Relaxed structures from a DFT study of Si2H6 adsorbed on Rh(111) precovered with 6.0 Cl per nm²

They can include metastable forms and reference structures, such as a clean host or a free molecule. Learned potentials proposed many of the starting structures, and made any amorphous part.

A slab (Cl6H6Rh64Si2), relaxed in rev-vdW-DF2 with the first 32 atoms held:
78
Lattice="10.7803 0 0 -5.3901 9.336 0 0 0 25" pbc="T T F"
Rh 0 1.556 6
Rh 2.695 1.556 6
Rh 5.39 1.556 6
Rh 8.085 1.556 6
Rh -1.347 3.89 6
Rh 1.347 3.89 6
Rh 4.043 3.89 6
Rh 6.738 3.89 6
Rh -2.695 6.224 6
Rh 0 6.224 6
Rh 2.695 6.224 6
Rh 5.39 6.224 6
Rh -4.043 8.558 6
Rh -1.348 8.558 6
Rh 1.348 8.558 6
Rh 4.043 8.558 6
Rh 1.347 0.778 8.2
Rh 4.043 0.778 8.2
Rh 6.738 0.778 8.2
Rh 9.433 0.778 8.2
Rh 0 3.112 8.2
Rh 2.695 3.112 8.2
Rh 5.39 3.112 8.2
Rh 8.085 3.112 8.2
Rh -1.347 5.446 8.2
Rh 1.347 5.446 8.2
Rh 4.043 5.446 8.2
Rh 6.738 5.446 8.2
Rh -2.695 7.78 8.2
Rh 0 7.78 8.2
Rh 2.695 7.78 8.2
Rh 5.39 7.78 8.2
Rh 1.346 7 10.347
Rh -2.695 9.335 10.341
Rh 0 0.007 10.389
Rh 5.393 0.002 10.392
Rh 1.347 2.337 10.36
Rh 4.036 2.335 10.36
Rh 6.744 2.331 10.376
Rh 9.427 2.334 10.358
Rh -0.006 4.68 10.363
Rh 2.704 4.66 10.407
Rh 5.386 4.677 10.365
Rh 8.084 4.657 10.404
Rh -1.356 6.997 10.404
Rh 4.049 7.003 10.415
Rh 6.731 7.01 10.368
Rh 2.688 9.329 10.364
Rh 5.399 1.527 12.529
Rh 0.011 1.559 12.512
Rh 2.693 1.556 12.534
Rh 1.375 3.895 12.532
Rh 6.762 3.865 12.533
Rh 1.326 8.542 12.541
Rh -4.043 8.578 12.538
Rh 8.073 1.532 12.561
Rh -1.364 3.909 12.555
Rh 4.022 3.897 12.554
Rh -2.693 6.221 12.568
Rh -0.014 6.239 12.552
Rh 2.709 6.212 12.563
Rh 5.388 6.255 12.572
Rh -1.355 8.565 12.556
Rh 4.041 8.556 12.566
Cl 2.756 0.091 14.449
Cl 5.315 3.025 14.406
Cl 0.03 3.224 14.407
Cl 8.792 0.397 14.542
Cl 6.744 6.167 14.544
Cl 1.357 6.819 14.455
H 5.607 0.291 15.87
H -1.203 6.276 16.173
Si 0.26 8.943 17.198
Si -1.337 7.226 17.319
H -2.717 7.796 17.303
H 1.634 8.396 17.405
H 5.376 0.621 18.262
H -1.155 6.463 18.591

A slab (Cl6H6Rh64Si2), relaxed in rev-vdW-DF2 with the first 32 atoms held:
78
Lattice="10.7803 0 0 -5.3901 9.336 0 0 0 25" pbc="T T F"
Rh 0 1.556 6
Rh 2.695 1.556 6
Rh 5.39 1.556 6
Rh 8.085 1.556 6
Rh -1.347 3.89 6
Rh 1.347 3.89 6
Rh 4.043 3.89 6
Rh 6.738 3.89 6
Rh -2.695 6.224 6
Rh 0 6.224 6
Rh 2.695 6.224 6
Rh 5.39 6.224 6
Rh -4.043 8.558 6
Rh -1.348 8.558 6
Rh 1.348 8.558 6
Rh 4.043 8.558 6
Rh 1.347 0.778 8.2
Rh 4.043 0.778 8.2
Rh 6.738 0.778 8.2
Rh 9.433 0.778 8.2
Rh 0 3.112 8.2
Rh 2.695 3.112 8.2
Rh 5.39 3.112 8.2
Rh 8.085 3.112 8.2
Rh -1.347 5.446 8.2
Rh 1.347 5.446 8.2
Rh 4.043 5.446 8.2
Rh 6.738 5.446 8.2
Rh -2.695 7.78 8.2
Rh 0 7.78 8.2
Rh 2.695 7.78 8.2
Rh 5.39 7.78 8.2
Rh 4.045 2.337 10.343
Rh 1.344 7.006 10.346
Rh 0.007 0.006 10.404
Rh 2.694 0.006 10.361
Rh 5.388 0.001 10.401
Rh 1.347 2.332 10.358
Rh 6.746 2.332 10.409
Rh 9.424 2.33 10.361
Rh -2.686 4.664 10.375
Rh -0.001 4.676 10.358
Rh 2.696 4.669 10.394
Rh 5.383 4.67 10.365
Rh -1.359 6.996 10.391
Rh 4.05 7.003 10.413
Rh 6.729 7.01 10.364
Rh 2.686 9.331 10.369
Rh 0.022 1.553 12.526
Rh 2.707 1.575 12.526
Rh -1.354 3.899 12.543
Rh 1.364 3.905 12.517
Rh 4.03 3.898 12.546
Rh 6.759 3.858 12.535
Rh -2.678 6.207 12.528
Rh -0.01 6.238 12.547
Rh 1.321 8.55 12.544
Rh 8.06 1.534 12.574
Rh 5.394 1.56 12.566
Rh 2.699 6.223 12.564
Rh 5.362 6.234 12.556
Rh 4.054 8.548 12.565
Rh -4.039 8.584 12.569
Rh -1.358 8.565 12.559
Cl 0.039 3.23 14.406
Cl 6.675 5.378 14.401
Cl 8.842 0.388 14.542
Cl 4.146 2.449 14.456
Cl 1.336 6.841 14.456
Cl -2.692 8.547 14.545
H 5.569 0.066 15.853
H 7.868 2.903 16.096
H 5.774 3.564 17.124
Si 6.176 0.399 17.176
Si 6.929 2.621 17.224
H 1.915 8.792 17.436
H 5.139 0.203 18.235
H 7.643 2.885 18.51

A slab (Cl6H6Rh64Si2), relaxed in rev-vdW-DF2 with the first 32 atoms held:
78
Lattice="10.7803 0 0 -5.3901 9.336 0 0 0 25" pbc="T T F"
Rh 0 1.556 6
Rh 2.695 1.556 6
Rh 5.39 1.556 6
Rh 8.085 1.556 6
Rh -1.347 3.89 6
Rh 1.347 3.89 6
Rh 4.043 3.89 6
Rh 6.738 3.89 6
Rh -2.695 6.224 6
Rh 0 6.224 6
Rh 2.695 6.224 6
Rh 5.39 6.224 6
Rh -4.043 8.558 6
Rh -1.348 8.558 6
Rh 1.348 8.558 6
Rh 4.043 8.558 6
Rh 1.347 0.778 8.2
Rh 4.043 0.778 8.2
Rh 6.738 0.778 8.2
Rh 9.433 0.778 8.2
Rh 0 3.112 8.2
Rh 2.695 3.112 8.2
Rh 5.39 3.112 8.2
Rh 8.085 3.112 8.2
Rh -1.347 5.446 8.2
Rh 1.347 5.446 8.2
Rh 4.043 5.446 8.2
Rh 6.738 5.446 8.2
Rh -2.695 7.78 8.2
Rh 0 7.78 8.2
Rh 2.695 7.78 8.2
Rh 5.39 7.78 8.2
Rh 1.343 7.003 10.345
Rh 6.733 7.003 10.346
Rh 0.002 0.011 10.386
Rh 5.392 0.01 10.388
Rh 1.353 2.329 10.374
Rh 4.037 2.337 10.36
Rh 6.744 2.329 10.375
Rh 9.428 2.338 10.361
Rh -2.687 4.66 10.409
Rh -0.002 4.679 10.365
Rh 2.703 4.661 10.405
Rh 5.388 4.679 10.364
Rh -1.351 7.005 10.404
Rh 4.039 7.006 10.402
Rh -2.7 9.332 10.361
Rh 2.689 9.333 10.362
Rh 0.022 1.55 12.523
Rh 5.411 1.548 12.524
Rh 1.385 3.888 12.532
Rh 6.773 3.886 12.535
Rh -4.063 8.545 12.536
Rh 1.326 8.546 12.538
Rh 2.686 1.536 12.558
Rh 8.076 1.539 12.561
Rh -1.36 3.914 12.558
Rh 4.026 3.912 12.551
Rh -2.698 6.214 12.568
Rh -0.016 6.24 12.552
Rh 2.695 6.214 12.563
Rh 5.374 6.239 12.55
Rh -1.361 8.56 12.56
Rh 4.03 8.561 12.557
Cl 0.065 3.213 14.408
Cl 5.405 3.195 14.397
Cl 1.344 6.885 14.446
Cl 3.373 0.39 14.543
Cl 8.806 0.411 14.542
Cl 6.702 6.853 14.461
H 8.105 3.651 15.738
H -1.353 7.031 16.194
Si 8.014 4.303 17.078
H 0.208 5.435 17.148
H 6.635 4.851 17.247
Si -1.168 6.008 17.267
H 8.248 3.264 18.127
H -1.289 6.681 18.594

A slab (Cl6H6Rh64Si2), relaxed in rev-vdW-DF2 with the first 32 atoms held:
78
Lattice="10.7803 0 0 -5.3901 9.336 0 0 0 25" pbc="T T F"
Rh 0 1.556 6
Rh 2.695 1.556 6
Rh 5.39 1.556 6
Rh 8.085 1.556 6
Rh -1.347 3.89 6
Rh 1.347 3.89 6
Rh 4.043 3.89 6
Rh 6.738 3.89 6
Rh -2.695 6.224 6
Rh 0 6.224 6
Rh 2.695 6.224 6
Rh 5.39 6.224 6
Rh -4.043 8.558 6
Rh -1.348 8.558 6
Rh 1.348 8.558 6
Rh 4.043 8.558 6
Rh 1.347 0.778 8.2
Rh 4.043 0.778 8.2
Rh 6.738 0.778 8.2
Rh 9.433 0.778 8.2
Rh 0 3.112 8.2
Rh 2.695 3.112 8.2
Rh 5.39 3.112 8.2
Rh 8.085 3.112 8.2
Rh -1.347 5.446 8.2
Rh 1.347 5.446 8.2
Rh 4.043 5.446 8.2
Rh 6.738 5.446 8.2
Rh -2.695 7.78 8.2
Rh 0 7.78 8.2
Rh 2.695 7.78 8.2
Rh 5.39 7.78 8.2
Rh 6.736 7 10.347
Rh 2.695 9.335 10.341
Rh 0.003 0.002 10.392
Rh 5.39 0.007 10.389
Rh 1.354 2.331 10.376
Rh 4.037 2.334 10.358
Rh 6.737 2.337 10.36
Rh 9.426 2.335 10.36
Rh -2.686 4.66 10.407
Rh -0.004 4.677 10.365
Rh 2.694 4.657 10.404
Rh 5.384 4.68 10.363
Rh -1.342 7.003 10.415
Rh 1.341 7.01 10.368
Rh 4.034 6.997 10.404
Rh -2.702 9.329 10.364
Rh 0.009 1.527 12.529
Rh 5.401 1.559 12.512
Rh 8.084 1.556 12.534
Rh 1.372 3.865 12.533
Rh 6.765 3.895 12.532
Rh -4.064 8.542 12.541
Rh 1.347 8.578 12.538
Rh 2.683 1.532 12.561
Rh -1.368 3.897 12.554
Rh 4.026 3.909 12.555
Rh -2.682 6.211 12.563
Rh 2.697 6.221 12.568
Rh 5.376 6.239 12.552
Rh -0.002 6.255 12.572
Rh -1.349 8.556 12.566
Rh 4.036 8.565 12.556
Cl 8.146 0.09 14.449
Cl -0.075 3.024 14.406
Cl 5.42 3.224 14.407
Cl 3.401 0.397 14.543
Cl 1.354 6.165 14.544
Cl 6.748 6.82 14.455
H 0.215 0.285 15.867
H 4.196 6.266 16.176
Si -5.135 8.942 17.197
Si 4.055 7.218 17.319
H 2.673 7.784 17.298
H -3.759 8.401 17.412
H -0.027 0.622 18.257
H 4.237 6.46 18.594
